Relaxed crystal structures

Rb2NaInBr6 (Fm-3m), relaxed in r2SCAN+rVV10:
{"group": "Fm-3m", "cell": {"a": 10.954}, "sites": [["Rb", "8c", 0.25, 0.25, 0.25], ["Na", "4a", 0, 0, 0], ["In", "4b", 0.5, 0.5, 0.5], ["Br", "24e", 0.2571, 0, 0]]}

Rb2RaMgBr6 (Fm-3m), relaxed in r2SCAN+rVV10:
{"group": "Fm-3m", "cell": {"a": 11.593}, "sites": [["Rb", "8c", 0.25, 0.25, 0.25], ["Ra", "4a", 0, 0, 0], ["Mg", "4b", 0.5, 0.5, 0.5], ["Br", "24e", 0.2725, 0, 0]]}

Rb2CaMgI6 (Fm-3m), relaxed in r2SCAN+rVV10:
{"group": "Fm-3m", "cell": {"a": 11.86}, "sites": [["Rb", "8c", 0.25, 0.25, 0.25], ["Ca", "4a", 0, 0, 0], ["Mg", "4b", 0.5, 0.5, 0.5], ["I", "24e", 0.257, 0, 0]]}
